Relaxed point defects in ZrTi2O6 (P1)

Each is one defect in a periodic cell, named by the atoms that it adds and removes. Nearby atoms may have rearranged, and its site needn't be the most stable one. Unless it was free, the lattice is the bulk crystal's, which may come from another functional.

One interstitial Se atom (O96SeTi32Zr16, charge -2), loosely relaxed in r2SCAN:
145
Lattice="9.4365 -5.5436 0.0237 9.449 5.5445 0.0254 0.274 0.0124 14.9991" pbc="T T T"
Ti 7.123 -2.825 0.037
Ti 11.926 -2.953 0.085
Zr 4.727 0.079 0.071
Ti 7.082 2.733 0.105
Ti 11.814 2.712 0.058
O 10.462 -1.603 0.469
O 5.833 -1.737 0.835
O 6.46 0.962 0.78
O 10.554 3.814 0.823
O 10.987 -4.546 0.878
O 15.212 -1.762 0.896
O 10.945 1.108 0.936
O 15.682 1.079 0.924
O 4.108 1.756 1.222
O 8.377 -3.202 1.463
O 13.097 2.213 1.534
O 8.348 2.356 1.554
O 8.549 -0.372 1.709
O 3.704 -0.64 1.774
O 13.192 -0.428 1.793
O 17.921 -0.405 1.812
O 11.962 -2.552 2.052
Ti 9.664 -1.861 2.075
Ti 13.93 -2.158 2.397
Ti 4.777 -2.116 2.418
Ti 2.629 0.876 2.437
Ti 7.198 0.799 2.512
Ti 9.636 3.529 2.536
Ti 16.588 0.678 2.573
Ti 11.899 0.776 2.564
O 1.315 -0.613 3.234
O 5.994 -0.463 3.189
O 10.69 -0.475 3.236
O 15.368 -0.541 3.238
O 6.115 2.328 3.319
O 6.079 -3.22 3.353
O 10.857 2.306 3.378
Se 10.34 -3.43 3.764
O 3.812 -1.821 4.13
O 8.241 1.137 4.098
O 12.935 1.093 4.131
O 3.593 1.18 4.069
O 8.536 3.769 4.13
O 7.967 -4.591 4.219
O 13.248 -1.805 4.209
O 8.34 -1.699 4.202
Ti 7.18 -2.881 4.935
Zr 0.236 -0.073 4.937
Zr 4.905 -0.099 4.904
Ti 7.16 2.679 4.89
Zr 9.558 -0.129 4.951
Zr 14.371 -0.081 4.952
Ti 11.951 2.665 5.041
Ti 12.124 -2.825 5.356
O 6.229 1.13 5.802
O 10.926 1.116 5.837
O 6.008 -1.727 5.939
O 15.478 -1.72 5.944
O 10.744 3.805 5.948
O 11.11 -4.508 6.022
O 15.555 1.166 5.97
O 10.787 -1.678 6.069
O 8.39 -3.219 6.646
O 3.872 -0.57 6.608
O 13.26 -0.587 6.638
O 8.351 2.338 6.639
O 8.581 -0.521 6.703
O 18.031 -0.516 6.69
O 13.058 2.319 6.66
O 13.199 -3.295 6.829
Ti 4.845 -2.066 7.475
Ti 9.498 3.472 7.512
Ti 9.552 -2.08 7.572
Ti 14.326 -1.985 7.603
Zr 11.912 0.621 7.569
Zr 7.208 0.669 7.555
Zr 16.693 0.69 7.581
Zr 2.57 0.494 7.711
O 6.089 -3.155 8.402
O 10.824 -3.212 8.423
O 5.763 -0.437 8.438
O 6.106 2.375 8.374
O 10.797 2.353 8.383
O 1.02 -0.487 8.488
O 10.504 -0.462 8.501
O 15.229 -0.421 8.467
O 8.384 -1.675 9.138
O 3.584 -1.588 9.053
O 13.108 -1.631 9.144
O 8.357 3.881 9.109
O 8.255 -4.424 9.301
O 8.266 1.113 9.266
O 12.997 1.141 9.262
O 3.59 1.156 9.348
Ti 7.157 -2.779 9.977
Ti 11.853 -2.758 9.989
Ti 7.141 2.781 9.966
Ti 11.824 2.793 9.958
Ti 4.821 -0.064 10.081
Ti 9.507 -0.047 10.094
Ti 14.235 -0.025 10.081
Ti 9.514 5.476 10.113
O 5.861 -1.668 10.788
O 10.56 -1.689 10.827
O 15.299 -1.653 10.809
O 10.55 3.839 10.842
O 10.712 -4.44 10.929
O 5.994 1.146 10.926
O 10.733 1.132 10.905
O 15.442 1.135 10.953
O 8.083 2.404 11.532
O 8.092 -3.148 11.584
O 12.784 -3.14 11.605
O 3.723 -0.411 11.638
O 12.812 2.402 11.565
O 8.425 -0.379 11.652
O 13.181 -0.388 11.663
O 17.869 -0.405 11.713
Ti 7.174 0.788 12.449
Ti 11.951 0.798 12.428
Zr 4.832 -2.152 12.538
Ti 2.467 0.754 12.453
Ti 16.63 0.79 12.483
Zr 9.56 -2.18 12.602
Zr 14.278 -2.176 12.559
Zr 9.495 3.344 12.617
O 10.725 -0.394 13.197
O 1.282 -0.464 13.273
O 6.003 -0.411 13.265
O 15.464 -0.429 13.317
O 6.196 -3.28 13.518
O 10.941 -3.32 13.544
O 6.21 2.283 13.529
O 10.935 2.237 13.564
O 8.472 1.431 13.801
O 8.425 -4.218 13.909
O 3.7 1.219 13.871
O 13.134 1.248 13.939
O 3.808 -1.583 14.232
O 8.445 -1.482 14.19
O 13.278 -1.613 14.285
O 8.493 4.031 14.274
Zr 9.721 0.258 14.882
Zr 9.676 -5.407 15.009
Zr 14.429 0.124 15.03

One interstitial Se atom (O96SeTi32Zr16), loosely relaxed in r2SCAN:
145
Lattice="9.4365 -5.5436 0.0237 9.449 5.5445 0.0254 0.274 0.0124 14.9991" pbc="T T T"
O 5.807 -1.678 0.807
O 10.507 -1.709 0.794
O 15.498 -1.666 0.75
O 10.544 3.885 0.818
O 10.819 -4.402 0.948
O 6.318 1.048 0.9
O 3.793 1.777 0.87
O 10.788 1.218 0.961
O 15.573 1.204 0.956
O 8.294 -3.143 1.53
O 13.097 -0.121 1.619
O 12.944 2.45 1.607
O 8.221 2.511 1.642
O 3.757 -0.466 1.819
O 8.491 -0.401 1.755
O 17.722 -0.388 1.779
Se 13.235 -2.558 2.4
Ti 4.733 -2.015 2.428
Ti 2.587 0.922 2.429
Ti 6.871 3.808 2.394
Ti 9.638 -2.006 2.472
Ti 11.911 0.832 2.5
Ti 16.675 1.17 2.525
Ti 9.785 3.533 2.521
Ti 7.227 0.717 2.557
O 1.202 -0.474 3.196
O 10.699 -0.496 3.235
O 5.969 -0.414 3.274
O 15.517 -0.305 3.261
O 6.109 -3.068 3.375
O 10.83 2.378 3.444
O 10.665 -3.232 3.485
O 6.309 2.382 3.459
O 8.411 3.816 4.007
O 8.178 -4.35 4.135
O 3.792 -1.786 4.144
O 8.483 -1.737 4.119
O 8.277 1.113 4.139
O 12.923 1.141 4.118
O 13.02 -1.755 4.254
O 3.309 0.995 4.285
Zr 14.273 -0.122 4.908
Zr 0.148 -0.025 4.893
Ti 7.213 -2.791 5.041
Zr 4.838 -0.064 4.964
Zr 9.633 -0.087 4.969
Ti 11.829 -2.922 5.088
Ti 7.275 2.633 5.133
Ti 11.986 2.686 5.093
O 15.589 1.157 5.817
O 15.438 -1.718 5.937
O 6.214 1.15 5.859
O 10.956 1.143 5.867
O 10.709 3.841 5.913
O 10.789 -4.391 5.974
O 5.985 -1.681 5.956
O 10.695 -1.706 6.006
O 8.291 -3.199 6.643
O 17.945 -0.568 6.611
O 8.52 -0.542 6.637
O 13.034 -3.221 6.686
O 3.795 -0.546 6.658
O 13.296 -0.508 6.66
O 8.395 2.288 6.669
O 13.061 2.335 6.673
Ti 9.489 -2.052 7.539
Ti 14.241 -2.053 7.511
Ti 4.812 -2.046 7.523
Zr 16.602 0.64 7.519
Ti 9.566 3.518 7.518
Zr 2.474 0.642 7.579
Zr 7.206 0.62 7.595
Zr 11.931 0.621 7.597
O 6.043 -3.188 8.364
O 10.751 -3.177 8.387
O 1.001 -0.456 8.395
O 5.735 -0.457 8.43
O 10.441 -0.433 8.443
O 6.07 2.364 8.358
O 10.807 2.371 8.382
O 15.202 -0.46 8.458
O 3.635 -1.658 9.093
O 8.323 -1.659 9.102
O 13.054 -1.63 9.076
O 8.366 3.87 9.094
O 8.219 -4.432 9.218
O 3.53 1.135 9.257
O 8.24 1.129 9.28
O 12.974 1.121 9.291
Ti 7.115 -2.807 9.941
Ti 11.826 -2.742 9.915
Ti 7.123 2.773 9.935
Ti 4.763 -0.06 10.035
Ti 11.871 2.756 9.962
Ti 14.244 -0.067 10.068
Ti 9.523 -0.017 10.064
Ti 18.911 -0.037 10.056
O 5.854 -1.679 10.765
O 15.255 -1.703 10.78
O 10.563 -1.628 10.752
O 10.61 3.901 10.753
O 10.643 -4.391 10.865
O 5.961 1.115 10.905
O 15.435 1.103 10.909
O 10.688 1.165 10.949
O 12.722 -3.142 11.515
O 8.066 -3.191 11.557
O 3.688 -0.448 11.577
O 8.435 -0.422 11.619
O 17.877 -0.428 11.639
O 8.05 2.372 11.567
O 12.814 2.362 11.587
O 13.162 -0.418 11.659
Ti 2.43 0.727 12.339
Ti 7.182 0.724 12.381
Ti 16.639 0.725 12.444
Zr 9.553 -2.179 12.469
Zr 14.217 -2.242 12.518
Zr 4.818 -2.14 12.5
Ti 11.95 0.754 12.46
Zr 9.588 3.346 12.457
O 1.275 -0.463 13.226
O 6.02 -0.46 13.24
O 10.776 -0.488 13.243
O 15.468 -0.507 13.212
O 6.143 -3.327 13.488
O 10.849 -3.344 13.487
O 6.18 2.188 13.498
O 10.932 2.249 13.509
O 3.674 1.237 13.664
O 8.44 1.179 13.899
O 8.312 -4.365 13.963
O 13.09 1.224 13.998
O 3.785 -1.571 14.217
O 8.507 -1.621 14.171
O 13.27 -1.617 14.234
O 8.587 3.881 14.18
Ti 12.076 -2.922 14.923
Ti 7.432 2.553 14.857
Zr 9.673 -5.481 14.967
Ti 7.288 -2.803 14.954
Zr 9.771 0.008 14.978
Zr 4.974 0.119 14.976
Zr 14.486 0.064 14.959
Ti 12.059 2.705 15.005

One interstitial Se atom (O96SeTi32Zr16, charge +2), loosely relaxed in r2SCAN:
145
Lattice="9.4365 -5.5436 0.0237 9.449 5.5445 0.0254 0.274 0.0124 14.9991" pbc="T T T"
Zr 4.629 0.118 0.072
O 15.458 -1.653 0.71
O 5.793 -1.691 0.845
O 10.6 -1.749 0.818
O 10.725 -4.473 0.935
O 6.254 1.069 0.923
O 10.505 3.813 0.853
O 10.813 1.16 0.996
O 15.586 1.197 1.002
O 3.615 1.703 1.086
O 8.297 -3.124 1.566
O 13.004 2.286 1.579
O 8.512 -0.395 1.734
O 8.138 2.501 1.686
O 3.635 -0.629 1.791
O 17.687 -0.428 1.794
O 13.194 -0.312 1.807
Ti 2.468 0.691 2.405
Ti 6.672 3.763 2.44
Ti 4.78 -2.115 2.464
Ti 9.645 -2.027 2.462
Ti 7.229 0.684 2.545
Ti 16.734 1.115 2.544
Ti 9.661 3.474 2.497
Se 13.409 -1.936 2.552
Ti 11.84 0.914 2.576
O 1.166 -0.505 3.203
O 5.956 -0.468 3.243
O 10.733 -0.452 3.242
O 10.828 -3.164 3.351
O 6.12 -3.1 3.432
O 15.574 -0.263 3.381
O 10.808 2.371 3.439
O 6.23 2.298 3.51
O 3.494 1.198 3.947
O 8.369 3.796 4.036
O 8.27 -4.312 4.136
O 3.785 -1.737 4.14
O 8.54 -1.723 4.111
O 8.266 1.102 4.125
O 12.948 1.211 4.115
O 13.123 -1.592 4.267
Zr 4.847 0.013 4.902
Zr 9.645 -0.052 4.977
Zr 14.34 0.068 5.022
Zr 9.547 5.446 4.958
Ti 11.836 -2.897 5.089
Ti 7.288 -2.755 5.071
Ti 12.011 2.73 5.14
Ti 7.259 2.626 5.16
O 10.922 -4.427 5.809
O 6.026 -1.639 5.937
O 6.221 1.148 5.886
O 10.991 1.156 5.873
O 15.695 1.229 5.894
O 10.712 3.841 5.938
O 10.735 -1.71 5.959
O 15.453 -1.683 5.952
O 13.07 -3.223 6.59
O 3.813 -0.525 6.585
O 8.55 -0.543 6.632
O 8.375 -3.197 6.654
O 17.947 -0.572 6.652
O 13.308 -0.494 6.669
O 8.406 2.286 6.672
O 13.114 2.332 6.66
Ti 4.872 -2.006 7.49
Ti 14.283 -2.045 7.502
Ti 9.504 -2.027 7.586
Zr 2.498 0.636 7.558
Zr 7.237 0.616 7.609
Zr 11.947 0.635 7.622
Zr 16.66 0.655 7.605
Ti 9.561 3.501 7.58
O 10.796 -3.179 8.339
O 6.069 -3.163 8.372
O 1.009 -0.436 8.381
O 5.742 -0.446 8.422
O 6.083 2.37 8.363
O 10.832 2.378 8.399
O 15.217 -0.457 8.465
O 10.455 -0.421 8.451
O 3.648 -1.636 9.065
O 8.333 -1.647 9.102
O 13.07 -1.631 9.068
O 8.376 3.872 9.117
O 3.543 1.142 9.225
O 8.259 -4.402 9.263
O 8.264 1.136 9.287
O 12.987 1.132 9.319
Ti 11.855 -2.748 9.906
Ti 7.111 -2.791 9.965
Ti 4.771 -0.049 10.034
Ti 7.115 2.762 9.97
Ti 11.928 2.774 9.966
Ti 14.256 -0.081 10.083
Ti 9.529 -0.008 10.091
Ti 18.945 -0.047 10.075
O 10.575 -1.635 10.737
O 10.631 3.912 10.743
O 5.859 -1.663 10.776
O 15.258 -1.706 10.808
O 10.656 -4.386 10.881
O 5.982 1.104 10.893
O 15.446 1.104 10.905
O 10.675 1.188 10.986
O 12.737 -3.156 11.516
O 8.045 -3.186 11.592
O 3.696 -0.437 11.574
O 8.44 -0.433 11.634
O 8.057 2.353 11.583
O 12.816 2.379 11.624
O 13.165 -0.421 11.673
O 17.886 -0.435 11.651
Ti 2.432 0.716 12.348
Ti 7.167 0.703 12.408
Ti 16.653 0.721 12.44
Zr 9.623 3.305 12.432
Zr 9.57 -2.189 12.457
Zr 4.834 -2.109 12.527
Ti 11.945 0.748 12.455
Zr 14.187 -2.228 12.556
O 1.288 -0.499 13.222
O 10.791 -0.527 13.233
O 15.445 -0.487 13.24
O 5.989 -0.439 13.292
O 10.854 -3.379 13.483
O 6.113 -3.34 13.537
O 6.187 2.207 13.475
O 10.901 2.187 13.559
O 3.68 1.24 13.709
O 8.398 1.127 13.945
O 8.289 -4.388 13.98
O 13.055 1.18 14.031
O 8.539 -1.657 14.192
O 3.756 -1.594 14.232
O 8.588 3.825 14.16
O 13.271 -1.651 14.319
Ti 12.046 -3.005 14.931
Zr 9.788 -0.009 14.944
Zr 14.512 0.1 14.938
Ti 7.394 2.547 14.854
Ti 7.284 -2.805 14.978
Zr 19.069 -0.016 14.964
Ti 12.069 2.676 15.015

One interstitial Se atom (O96SeTi32Zr16, charge +4), loosely relaxed in r2SCAN:
145
Lattice="9.4365 -5.5436 0.0237 9.449 5.5445 0.0254 0.274 0.0124 14.9991" pbc="T T T"
O 5.876 -1.691 0.813
O 15.355 -1.699 0.821
O 10.558 3.861 0.831
O 10.944 -4.435 0.93
O 10.575 -1.752 0.94
O 15.582 1.103 0.95
O 10.934 1.16 0.931
O 6.181 1.158 1.022
O 8.266 -3.35 1.466
O 13.05 2.477 1.549
O 13.078 -3.155 1.589
O 8.361 2.275 1.564
O 8.454 -0.499 1.745
O 17.875 -0.463 1.745
O 3.793 -0.377 1.696
O 13.165 -0.276 1.768
Ti 9.173 -2.158 2.45
Ti 14.624 -2.159 2.433
Ti 9.505 3.52 2.44
Ti 4.934 -2 2.485
Se 11.889 -1.616 2.507
Ti 2.524 0.677 2.466
Ti 16.622 0.722 2.503
Ti 7.254 0.753 2.55
Ti 11.99 1.272 2.508
O 1.228 -0.412 3.219
O 10.825 -0.321 3.242
O 6.108 -3.185 3.339
O 10.78 -2.992 3.332
O 6.003 -0.475 3.253
O 15.43 -0.55 3.253
O 6.182 2.293 3.429
O 10.849 2.491 3.388
O 8.233 -4.364 4.009
O 13.174 -1.762 4.027
O 3.81 -1.705 4.087
O 8.46 -1.716 4.112
O 8.275 1.135 4.102
O 3.441 1.166 4.075
O 12.971 1.218 4.129
O 8.512 3.801 4.105
Zr 4.877 0.005 4.941
Zr 14.316 -0.042 4.944
Zr 9.568 5.494 4.947
Ti 7.18 -2.843 5.047
Zr 9.641 -0.041 5.003
Ti 7.305 2.704 5.108
Ti 12.023 2.783 5.126
Ti 11.968 -2.926 5.232
O 6.258 1.167 5.839
O 10.972 1.204 5.834
O 15.667 1.159 5.816
O 10.931 -4.381 5.862
O 6.018 -1.678 5.911
O 10.745 -1.684 5.927
O 15.448 -1.701 5.919
O 10.748 3.891 5.951
O 8.359 -3.203 6.591
O 3.827 -0.52 6.595
O 8.57 -0.521 6.639
O 13.262 -0.543 6.593
O 17.96 -0.542 6.647
O 8.395 2.327 6.637
O 13.109 -3.232 6.655
O 13.107 2.356 6.655
Ti 4.844 -2.005 7.533
Ti 9.534 -2.045 7.55
Ti 9.578 3.522 7.543
Ti 14.329 -1.988 7.565
Zr 2.517 0.614 7.607
Zr 11.952 0.648 7.572
Zr 7.23 0.652 7.578
Zr 16.667 0.68 7.578
O 6.088 -3.154 8.349
O 10.819 -3.17 8.369
O 1.016 -0.441 8.395
O 5.755 -0.423 8.415
O 10.484 -0.436 8.425
O 15.2 -0.43 8.417
O 6.108 2.388 8.363
O 10.818 2.375 8.374
O 8.377 -1.662 9.088
O 3.639 -1.621 9.061
O 13.103 -1.642 9.091
O 8.395 3.885 9.111
O 8.264 -4.406 9.251
O 3.56 1.145 9.266
O 8.266 1.133 9.286
O 12.996 1.138 9.268
Ti 11.891 2.767 9.947
Ti 7.147 -2.781 9.951
Ti 11.881 -2.758 9.952
Ti 4.822 -0.03 10.049
Ti 7.175 2.763 9.955
Ti 9.552 -0.03 10.054
Ti 14.242 -0.038 10.083
Ti 18.949 -0.043 10.07
O 5.873 -1.65 10.74
O 15.315 -1.659 10.765
O 10.604 -1.645 10.767
O 10.625 3.903 10.751
O 10.709 -4.412 10.898
O 10.708 1.15 10.935
O 15.436 1.142 10.92
O 5.979 1.154 10.947
O 8.067 -3.171 11.579
O 12.782 -3.164 11.601
O 3.74 -0.421 11.611
O 8.475 -0.412 11.642
O 17.906 -0.421 11.645
O 8.065 2.379 11.612
O 12.801 2.368 11.578
O 13.187 -0.416 11.651
Ti 2.466 0.718 12.343
Ti 7.226 0.733 12.418
Ti 11.945 0.743 12.438
Ti 16.662 0.722 12.437
Zr 4.849 -2.186 12.466
Zr 9.557 -2.154 12.485
Zr 14.337 -2.226 12.499
Zr 9.605 3.376 12.461
O 1.325 -0.482 13.237
O 6.091 -0.534 13.236
O 15.493 -0.523 13.249
O 10.784 -0.492 13.298
O 6.137 -3.383 13.511
O 10.862 -3.363 13.523
O 10.893 2.218 13.521
O 6.162 2.126 13.587
O 8.337 -4.378 13.935
O 3.66 1.187 13.922
O 8.378 1.155 13.993
O 13.087 1.227 13.959
O 8.569 -1.66 14.242
O 13.274 -1.651 14.231
O 3.838 -1.59 14.176
O 8.571 3.892 14.207
Ti 12.112 -2.985 14.864
Ti 7.299 -2.875 14.925
Zr 5.106 0.094 14.917
Zr 14.449 0.076 14.914
Ti 12.059 2.767 14.941
Zr 9.728 -5.454 14.96
Zr 9.78 0.079 14.98
Ti 7.453 2.633 14.974

One interstitial Se atom (O96SeTi32Zr16, charge +6), loosely relaxed in r2SCAN:
145
Lattice="9.4365 -5.5436 0.0237 9.449 5.5445 0.0254 0.274 0.0124 14.9991" pbc="T T T"
O 5.883 -1.704 0.825
O 15.33 -1.689 0.827
O 10.568 3.864 0.835
O 10.956 -4.404 0.94
O 15.573 1.094 0.964
O 6.129 1.184 1.017
O 10.923 1.173 0.958
O 10.786 -1.697 1.079
O 8.264 -3.309 1.498
O 8.336 2.288 1.542
O 13.062 2.436 1.556
O 12.933 -2.927 1.731
O 8.486 -0.46 1.706
O 17.876 -0.45 1.744
O 3.786 -0.347 1.692
O 13.006 -0.418 1.795
Ti 9.157 -2.06 2.432
Ti 9.469 3.521 2.416
Ti 14.682 -2.079 2.474
Ti 4.94 -2.012 2.506
Se 11.928 -1.638 2.481
Ti 2.5 0.649 2.486
Ti 7.236 0.769 2.536
Ti 16.644 0.76 2.506
Ti 11.94 1.315 2.539
O 6.011 -0.478 3.245
O 1.221 -0.414 3.229
O 10.897 -0.405 3.213
O 10.901 -2.883 3.255
O 15.405 -0.514 3.264
O 6.116 -3.183 3.356
O 6.185 2.299 3.427
O 10.812 2.482 3.413
O 13.057 -1.716 3.907
O 8.247 -4.367 4.021
O 3.805 -1.708 4.079
O 8.495 -1.727 4.096
O 8.28 1.119 4.076
O 3.444 1.18 4.07
O 12.969 1.222 4.116
O 8.494 3.792 4.09
Zr 4.873 0.006 4.93
Zr 9.654 -0.035 5.005
Zr 14.317 0.01 4.979
Zr 9.544 5.455 4.962
Ti 7.194 -2.844 5.075
Ti 7.301 2.697 5.13
Ti 12.028 2.786 5.156
Ti 11.964 -2.96 5.273
O 10.916 -4.384 5.846
O 6.267 1.157 5.829
O 10.986 1.198 5.838
O 15.679 1.172 5.836
O 6.026 -1.675 5.913
O 10.741 -1.697 5.918
O 15.415 -1.711 5.881
O 10.745 3.884 5.966
O 8.366 -3.208 6.601
O 13.237 -0.575 6.567
O 17.932 -0.575 6.649
O 3.817 -0.547 6.576
O 8.583 -0.525 6.613
O 8.401 2.311 6.637
O 13.12 -3.26 6.657
O 13.129 2.327 6.651
Ti 4.847 -2.01 7.54
Ti 9.552 -2.046 7.555
Ti 14.33 -1.991 7.574
Zr 2.514 0.585 7.611
Zr 7.239 0.635 7.572
Zr 11.96 0.634 7.584
Zr 16.688 0.678 7.605
Ti 9.573 3.505 7.561
O 6.115 2.386 8.35
O 6.094 -3.154 8.36
O 10.825 -3.179 8.367
O 1.001 -0.445 8.392
O 5.744 -0.421 8.404
O 10.485 -0.444 8.422
O 15.187 -0.421 8.398
O 10.82 2.362 8.38
O 3.627 -1.613 9.051
O 8.373 -1.647 9.078
O 13.098 -1.643 9.082
O 8.388 3.895 9.11
O 8.264 -4.398 9.275
O 3.555 1.142 9.261
O 8.268 1.136 9.279
O 13 1.147 9.274
Ti 7.154 -2.77 9.947
Ti 7.177 2.763 9.948
Ti 11.878 -2.76 9.953
Ti 4.818 -0.034 10.038
Ti 9.55 -0.03 10.047
Ti 11.885 2.768 9.95
Ti 18.947 -0.058 10.076
Ti 14.255 -0.022 10.079
O 5.877 -1.638 10.724
O 15.329 -1.637 10.747
O 10.602 -1.651 10.768
O 10.616 3.897 10.754
O 10.72 -4.433 10.895
O 10.707 1.143 10.94
O 5.97 1.167 10.932
O 15.422 1.163 10.944
O 8.059 -3.163 11.594
O 12.779 -3.181 11.61
O 3.746 -0.436 11.611
O 8.48 -0.407 11.644
O 13.192 -0.423 11.641
O 8.068 2.381 11.598
O 12.778 2.367 11.595
O 17.91 -0.421 11.662
Ti 2.473 0.695 12.318
Zr 4.868 -2.22 12.438
Ti 7.203 0.741 12.386
Ti 11.951 0.732 12.422
Ti 16.68 0.739 12.437
Zr 14.342 -2.222 12.459
Zr 9.545 -2.138 12.486
Zr 9.607 3.353 12.467
O 6.107 -0.558 13.211
O 1.342 -0.505 13.238
O 10.803 -0.516 13.308
O 15.489 -0.513 13.254
O 6.133 -3.394 13.533
O 10.848 -3.37 13.518
O 6.158 2.139 13.553
O 10.849 2.157 13.569
O 8.344 -4.377 13.958
O 3.677 1.159 13.969
O 8.347 1.173 13.977
O 13.074 1.2 13.967
O 13.294 -1.672 14.218
O 3.855 -1.628 14.166
O 8.565 3.9 14.208
O 8.61 -1.651 14.282
Ti 12.116 -3.022 14.784
Ti 7.314 -2.879 14.923
Zr 5.137 0.023 14.913
Zr 14.46 0.065 14.884
Zr 9.789 0.168 14.923
Ti 7.418 2.643 14.941
Ti 12.066 2.75 14.945
Zr 9.759 -5.459 14.956

One interstitial Se atom (O96SeTi32Zr16, charge -1, atomic moments summing to 0.8 μB), loosely relaxed in r2SCAN:
145
Lattice="9.4365 -5.5436 0.0237 9.449 5.5445 0.0254 0.274 0.0124 14.9991" pbc="T T T"
Zr 4.733 0.076 0.036
Zr 14.118 0.06 0.095
Ti 7.068 2.748 0.072
Ti 11.852 2.682 0.079
Ti 11.876 -2.974 0.176
O 10.425 -1.671 0.698
O 5.839 -1.742 0.818
O 6.411 1.022 0.786
O 10.575 3.793 0.82
O 10.986 -4.573 0.934
O 15.208 -1.756 0.907
O 10.951 1.084 0.943
O 15.652 1.067 0.921
O 4.1 1.762 1.163
O 8.231 -3.183 1.513
O 13.123 2.167 1.531
O 8.464 -0.222 1.631
O 8.299 2.448 1.583
O 3.72 -0.683 1.726
O 13.151 -0.515 1.841
O 17.969 -0.363 1.777
Ti 9.28 -1.77 2.138
O 12.05 -2.754 2.271
Ti 4.824 -2.155 2.421
Ti 13.994 -2.226 2.455
Ti 2.672 0.725 2.458
Ti 16.644 0.723 2.531
Ti 7.113 0.905 2.521
Ti 9.604 3.517 2.497
Ti 11.867 0.73 2.573
O 1.349 -0.606 3.239
O 5.979 -0.436 3.171
O 10.619 -0.441 3.239
O 15.447 -0.477 3.272
O 6.086 2.36 3.342
O 6.099 -3.208 3.376
O 10.846 2.322 3.373
Se 10.512 -3.231 3.608
O 8.161 -4.451 4.15
O 3.828 -1.818 4.104
O 8.355 -1.661 4.111
O 3.572 1.129 4.089
O 12.916 1.095 4.129
O 8.22 1.183 4.087
O 8.548 3.814 4.134
O 13.299 -1.801 4.254
Zr 4.927 -0.096 4.923
Zr 14.374 -0.055 4.933
Zr 0.299 -0.024 4.9
Ti 7.223 -2.854 4.965
Zr 9.546 -0.052 4.959
Ti 7.235 2.731 4.977
Ti 11.952 2.692 5.003
Ti 12.128 -2.726 5.423
O 6.238 1.155 5.812
O 10.914 1.162 5.841
O 6.017 -1.723 5.929
O 15.642 1.156 5.904
O 10.779 3.849 5.946
O 11.074 -4.4 5.997
O 15.508 -1.681 5.979
O 10.777 -1.61 6.082
O 8.386 -3.185 6.634
O 3.853 -0.569 6.602
O 13.251 -0.605 6.625
O 13.085 2.302 6.639
O 8.363 2.365 6.617
O 8.552 -0.511 6.682
O 18.074 -0.48 6.655
O 13.215 -3.294 6.841
Ti 4.831 -2.076 7.477
Ti 9.531 3.52 7.51
Ti 9.53 -2.045 7.597
Ti 14.353 -1.973 7.604
Zr 11.907 0.625 7.55
Zr 7.204 0.681 7.569
Zr 16.714 0.677 7.569
Zr 2.558 0.529 7.673
O 6.091 -3.166 8.375
O 10.817 -3.191 8.413
O 5.751 -0.429 8.419
O 6.113 2.383 8.383
O 10.798 2.366 8.372
O 1.03 -0.47 8.484
O 10.486 -0.441 8.499
O 15.23 -0.411 8.464
O 8.371 -1.67 9.137
O 3.6 -1.62 9.053
O 13.116 -1.638 9.145
O 8.356 3.893 9.085
O 8.264 -4.423 9.286
O 3.554 1.138 9.341
O 8.272 1.119 9.268
O 12.976 1.124 9.263
Ti 11.829 2.781 9.947
Ti 7.149 -2.803 9.971
Ti 11.856 -2.761 9.974
Ti 7.147 2.79 9.973
Ti 4.826 -0.058 10.061
Ti 9.504 -0.038 10.114
Ti 14.228 -0.038 10.077
Ti 9.509 5.479 10.125
O 5.859 -1.672 10.762
O 10.56 -1.69 10.804
O 15.294 -1.668 10.823
O 10.552 3.837 10.822
O 5.998 1.133 10.908
O 10.712 1.138 10.943
O 15.431 1.123 10.941
O 10.672 -4.415 10.965
O 8.088 2.385 11.538
O 8.077 -3.175 11.581
O 12.75 -3.143 11.621
O 3.727 -0.416 11.624
O 12.796 2.385 11.578
O 8.434 -0.4 11.667
O 13.183 -0.406 11.662
O 17.856 -0.429 11.698
Ti 2.487 0.742 12.446
Ti 7.182 0.775 12.444
Ti 11.972 0.775 12.437
Zr 4.824 -2.145 12.507
Ti 16.607 0.739 12.486
Zr 9.586 -2.246 12.571
Zr 14.244 -2.175 12.589
Zr 9.531 3.299 12.6
O 1.321 -0.535 13.238
O 10.792 -0.505 13.201
O 6.012 -0.425 13.254
O 15.431 -0.442 13.345
O 6.181 -3.281 13.478
O 6.203 2.279 13.51
O 10.873 -3.412 13.638
O 10.905 2.134 13.608
O 8.452 1.375 13.832
O 8.377 -4.284 13.921
O 3.673 1.206 13.869
O 13.133 1.208 13.95
O 3.808 -1.614 14.212
O 8.496 -1.552 14.185
O 8.523 4.001 14.243
O 13.226 -1.649 14.318
Zr 9.797 0.221 14.809
Zr 9.738 -5.428 14.935
Ti 7.34 -2.835 14.958
